Relaxed crystal structures

Li3Ta12O31 (Pm), relaxed in r2SCAN:
{"group": "Pm", "cell": {"a": 8.974, "b": 3.874, "c": 16.893, "beta": 90.07}, "sites": [["Li", "1a", 0, 0, 0], ["Li", "1a", 0.0017, 0, 0.2299], ["Li", "1a", 0.3082, 0, 0.5029], ["Ta", "1b", 0.112, 0.5, 0.1146], ["Ta", "1b", 0.2027, 0.5, 0.6176], ["Ta", "1b", 0.3413, 0.5, 0.3054], ["Ta", "1b", 0.3431, 0.5, 0.923], ["Ta", "1b", 0.4766, 0.5, 0.114], ["Ta", "1b", 0.5514, 0.5, 0.4946], ["Ta", "1b", 0.5537, 0.5, 0.7327], ["Ta", "1b", 0.7576, 0.5, 0.2346], ["Ta", "1b", 0.758, 0.5, 0.9953], ["Ta", "1b", 0.8398, 0.5, 0.6141], ["Ta", "1b", 0.9689, 0.5, 0.4246], ["Ta", "1b", 0.9702, 0.5, 0.8072], ["O", "1a", 0.0947, 0, 0.1143], ["O", "1a", 0.2092, 0, 0.608], ["O", "1a", 0.3278, 0, 0.2984], ["O", "1a", 0.3429, 0, 0.9258], ["O", "1a", 0.4712, 0, 0.1133], ["O", "1a", 0.5323, 0, 0.4998], ["O", "1a", 0.7827, 0, 0.2303], ["O", "1a", 0.7823, 0, 0.9997], ["O", "1a", 0.8377, 0, 0.617], ["O", "1a", 0.9776, 0, 0.8023], ["O", "1a", 0.9833, 0, 0.4286], ["O", "1b", 0.0241, 0.5, 0.5416], ["O", "1b", 0.0274, 0.5, 0.6896], ["O", "1b", 0.1527, 0.5, 0.8701], ["O", "1b", 0.1561, 0.5, 0.3647], ["O", "1b", 0.2864, 0.5, 0.0391], ["O", "1b", 0.288, 0.5, 0.1869], ["O", "1b", 0.3352, 0.5, 0.5256], ["O", "1b", 0.353, 0.5, 0.6976], ["O", "1b", 0.4891, 0.5, 0.3865], ["O", "1b", 0.4933, 0.5, 0.8381], ["O", "1b", 0.5423, 0.5, 0.2338], ["O", "1b", 0.5428, 0.5, 0.9943], ["O", "1b", 0.6065, 0.5, 0.6163], ["O", "1b", 0.7055, 0.5, 0.1148], ["O", "1b", 0.7687, 0.5, 0.7346], ["O", "1b", 0.7693, 0.5, 0.4962], ["O", "1b", 0.8216, 0.5, 0.3426], ["O", "1b", 0.8211, 0.5, 0.8874], ["O", "1b", 0.9788, 0.5, 0.0252], ["O", "1b", 0.9794, 0.5, 0.204]]}

Li3Nb12O31 (Pm), relaxed in r2SCAN:
{"group": "Pm", "cell": {"a": 8.996, "b": 3.872, "c": 16.903, "beta": 90.18}, "sites": [["Li", "1a", 0, 0, 0], ["Li", "1a", 0.0032, 0, 0.2262], ["Li", "1a", 0.3016, 0, 0.5011], ["Nb", "1b", 0.1112, 0.5, 0.1125], ["Nb", "1b", 0.199, 0.5, 0.6158], ["Nb", "1b", 0.3363, 0.5, 0.3027], ["Nb", "1b", 0.3386, 0.5, 0.9205], ["Nb", "1b", 0.4783, 0.5, 0.111], ["Nb", "1b", 0.547, 0.5, 0.4918], ["Nb", "1b", 0.5505, 0.5, 0.7307], ["Nb", "1b", 0.7559, 0.5, 0.2325], ["Nb", "1b", 0.7566, 0.5, 0.9922], ["Nb", "1b", 0.8336, 0.5, 0.611], ["Nb", "1b", 0.9672, 0.5, 0.4222], ["Nb", "1b", 0.9679, 0.5, 0.8042], ["O", "1a", 0.0957, 0, 0.1117], ["O", "1a", 0.2009, 0, 0.6051], ["O", "1a", 0.3212, 0, 0.2938], ["O", "1a", 0.3445, 0, 0.9218], ["O", "1a", 0.4744, 0, 0.1099], ["O", "1a", 0.524, 0, 0.4967], ["O", "1a", 0.786, 0, 0.2271], ["O", "1a", 0.7846, 0, 0.9968], ["O", "1a", 0.8299, 0, 0.6143], ["O", "1a", 0.9779, 0, 0.799], ["O", "1a", 0.9833, 0, 0.4253], ["O", "1b", 0.0159, 0.5, 0.5386], ["O", "1b", 0.021, 0.5, 0.6863], ["O", "1b", 0.1502, 0.5, 0.8679], ["O", "1b", 0.1543, 0.5, 0.3627], ["O", "1b", 0.2884, 0.5, 0.0357], ["O", "1b", 0.2916, 0.5, 0.1831], ["O", "1b", 0.3279, 0.5, 0.5232], ["O", "1b", 0.3478, 0.5, 0.6951], ["O", "1b", 0.4836, 0.5, 0.3833], ["O", "1b", 0.4907, 0.5, 0.8352], ["O", "1b", 0.5447, 0.5, 0.2318], ["O", "1b", 0.5453, 0.5, 0.9908], ["O", "1b", 0.6002, 0.5, 0.6133], ["O", "1b", 0.7071, 0.5, 0.1119], ["O", "1b", 0.7631, 0.5, 0.7323], ["O", "1b", 0.7617, 0.5, 0.4924], ["O", "1b", 0.8193, 0.5, 0.3404], ["O", "1b", 0.8201, 0.5, 0.884], ["O", "1b", 0.9814, 0.5, 0.0226], ["O", "1b", 0.9838, 0.5, 0.2023]]}

K3Ta12O31 (Pm), relaxed in r2SCAN:
{"group": "Pm", "cell": {"a": 9.076, "b": 3.886, "c": 17.07, "beta": 89.46}, "sites": [["K", "1a", 0, 0, 0], ["K", "1a", -0.0082, 0, 0.3182], ["K", "1a", 0.212, 0, 0.5047], ["Ta", "1b", 0.0461, 0.5, 0.1578], ["Ta", "1b", 0.1664, 0.5, 0.6677], ["Ta", "1b", 0.2986, 0.5, 0.3495], ["Ta", "1b", 0.3034, 0.5, 0.9652], ["Ta", "1b", 0.4032, 0.5, 0.158], ["Ta", "1b", 0.512, 0.5, 0.5438], ["Ta", "1b", 0.5158, 0.5, 0.7776], ["Ta", "1b", 0.6932, 0.5, 0.2754], ["Ta", "1b", 0.6957, 0.5, 1.0404], ["Ta", "1b", 0.8076, 0.5, 0.66], ["Ta", "1b", 0.9083, 0.5, 0.4708], ["Ta", "1b", 0.9255, 0.5, 0.8501], ["O", "1a", 0.049, 0, 0.158], ["O", "1a", 0.1652, 0, 0.6638], ["O", "1a", 0.2798, 0, 0.3477], ["O", "1a", 0.296, 0, 0.9638], ["O", "1a", 0.3936, 0, 0.1583], ["O", "1a", 0.5209, 0, 0.5369], ["O", "1a", 0.6864, 0, 0.2846], ["O", "1a", 0.6878, 0, 1.0334], ["O", "1a", 0.8032, 0, 0.6625], ["O", "1a", 0.9339, 0, 0.8456], ["O", "1a", 0.9267, 0, 0.4736], ["O", "1b", -0.0045, 0.5, 0.5864], ["O", "1b", -0.0134, 0.5, 0.7349], ["O", "1b", 0.1111, 0.5, 0.9103], ["O", "1b", 0.1035, 0.5, 0.4103], ["O", "1b", 0.2133, 0.5, 0.0777], ["O", "1b", 0.2127, 0.5, 0.2347], ["O", "1b", 0.3166, 0.5, 0.5853], ["O", "1b", 0.3172, 0.5, 0.7465], ["O", "1b", 0.4252, 0.5, 0.4374], ["O", "1b", 0.4594, 0.5, 0.8838], ["O", "1b", 0.4707, 0.5, 0.2754], ["O", "1b", 0.473, 0.5, 1.0426], ["O", "1b", 0.574, 0.5, 0.6626], ["O", "1b", 0.6299, 0.5, 0.1591], ["O", "1b", 0.7302, 0.5, 0.7802], ["O", "1b", 0.7354, 0.5, 0.545], ["O", "1b", 0.7824, 0.5, 0.3833], ["O", "1b", 0.7919, 0.5, 0.9364], ["O", "1b", 0.8919, 0.5, 0.0812], ["O", "1b", 0.8917, 0.5, 0.2368]]}

Na3Nb12O31 (Pm), relaxed in r2SCAN:
{"group": "Pm", "cell": {"a": 9.037, "b": 3.868, "c": 16.943, "beta": 90.26}, "sites": [["Na", "1a", 0, 0, 0], ["Na", "1a", -0.0226, 0, 0.321], ["Na", "1a", 0.2004, 0, 0.5004], ["Nb", "1b", 0.0452, 0.5, 0.1578], ["Nb", "1b", 0.1538, 0.5, 0.662], ["Nb", "1b", 0.2836, 0.5, 0.3455], ["Nb", "1b", 0.2955, 0.5, 0.9663], ["Nb", "1b", 0.4124, 0.5, 0.1536], ["Nb", "1b", 0.4931, 0.5, 0.5391], ["Nb", "1b", 0.5063, 0.5, 0.776], ["Nb", "1b", 0.6927, 0.5, 0.2711], ["Nb", "1b", 0.7034, 0.5, 1.0348], ["Nb", "1b", 0.791, 0.5, 0.6556], ["Nb", "1b", 0.9006, 0.5, 0.4691], ["Nb", "1b", 0.9216, 0.5, 0.8485], ["O", "1a", 0.0556, 0, 0.1487], ["O", "1a", 0.1542, 0, 0.6526], ["O", "1a", 0.2571, 0, 0.3395], ["O", "1a", 0.2869, 0, 0.9575], ["O", "1a", 0.4143, 0, 0.1552], ["O", "1a", 0.4994, 0, 0.5324], ["O", "1a", 0.7124, 0, 0.277], ["O", "1a", 0.704, 0, 1.0322], ["O", "1a", 0.7883, 0, 0.659], ["O", "1a", 0.9362, 0, 0.8453], ["O", "1a", 0.9349, 0, 0.4675], ["O", "1b", -0.0244, 0.5, 0.5838], ["O", "1b", -0.0226, 0.5, 0.732], ["O", "1b", 0.0928, 0.5, 0.9196], ["O", "1b", 0.1006, 0.5, 0.4076], ["O", "1b", 0.2278, 0.5, 0.0763], ["O", "1b", 0.2283, 0.5, 0.2265], ["O", "1b", 0.2899, 0.5, 0.5708], ["O", "1b", 0.3059, 0.5, 0.7401], ["O", "1b", 0.4207, 0.5, 0.4285], ["O", "1b", 0.45, 0.5, 0.8802], ["O", "1b", 0.4808, 0.5, 0.2752], ["O", "1b", 0.4827, 0.5, 1.0368], ["O", "1b", 0.5569, 0.5, 0.6569], ["O", "1b", 0.6457, 0.5, 0.1558], ["O", "1b", 0.719, 0.5, 0.7755], ["O", "1b", 0.7199, 0.5, 0.5381], ["O", "1b", 0.7746, 0.5, 0.3818], ["O", "1b", 0.7749, 0.5, 0.9273], ["O", "1b", 0.9089, 0.5, 0.0699], ["O", "1b", 0.9156, 0.5, 0.2426]]}

Na3Ta12O31 (Pm), relaxed in r2SCAN:
{"group": "Pm", "cell": {"a": 9.008, "b": 3.876, "c": 16.909, "beta": 89.87}, "sites": [["Na", "1a", 0, 0, 0], ["Na", "1a", -0.0086, 0, 0.321], ["Na", "1a", 0.2116, 0, 0.5022], ["Ta", "1b", 0.0521, 0.5, 0.159], ["Ta", "1b", 0.1604, 0.5, 0.6631], ["Ta", "1b", 0.2966, 0.5, 0.3477], ["Ta", "1b", 0.2995, 0.5, 0.9692], ["Ta", "1b", 0.4178, 0.5, 0.1583], ["Ta", "1b", 0.5028, 0.5, 0.5413], ["Ta", "1b", 0.5089, 0.5, 0.7781], ["Ta", "1b", 0.7046, 0.5, 0.2765], ["Ta", "1b", 0.7069, 0.5, 1.04], ["Ta", "1b", 0.7971, 0.5, 0.6597], ["Ta", "1b", 0.9119, 0.5, 0.4716], ["Ta", "1b", 0.924, 0.5, 0.8511], ["O", "1a", 0.0574, 0, 0.1579], ["O", "1a", 0.1593, 0, 0.6573], ["O", "1a", 0.2701, 0, 0.3484], ["O", "1a", 0.2879, 0, 0.9664], ["O", "1a", 0.4141, 0, 0.159], ["O", "1a", 0.5042, 0, 0.5398], ["O", "1a", 0.7111, 0, 0.2814], ["O", "1a", 0.7112, 0, 1.0387], ["O", "1a", 0.7944, 0, 0.6621], ["O", "1a", 0.9371, 0, 0.8499], ["O", "1a", 0.9401, 0, 0.4714], ["O", "1b", -0.0173, 0.5, 0.5866], ["O", "1b", -0.018, 0.5, 0.7349], ["O", "1b", 0.0993, 0.5, 0.9205], ["O", "1b", 0.1052, 0.5, 0.4097], ["O", "1b", 0.2305, 0.5, 0.0823], ["O", "1b", 0.2303, 0.5, 0.2329], ["O", "1b", 0.2956, 0.5, 0.5734], ["O", "1b", 0.3098, 0.5, 0.7437], ["O", "1b", 0.4339, 0.5, 0.4328], ["O", "1b", 0.45, 0.5, 0.8838], ["O", "1b", 0.4842, 0.5, 0.2782], ["O", "1b", 0.4858, 0.5, 1.0403], ["O", "1b", 0.5634, 0.5, 0.6616], ["O", "1b", 0.6481, 0.5, 0.1595], ["O", "1b", 0.7244, 0.5, 0.7798], ["O", "1b", 0.7272, 0.5, 0.5422], ["O", "1b", 0.7782, 0.5, 0.3862], ["O", "1b", 0.7784, 0.5, 0.9323], ["O", "1b", 0.9161, 0.5, 0.0729], ["O", "1b", 0.9166, 0.5, 0.2458]]}
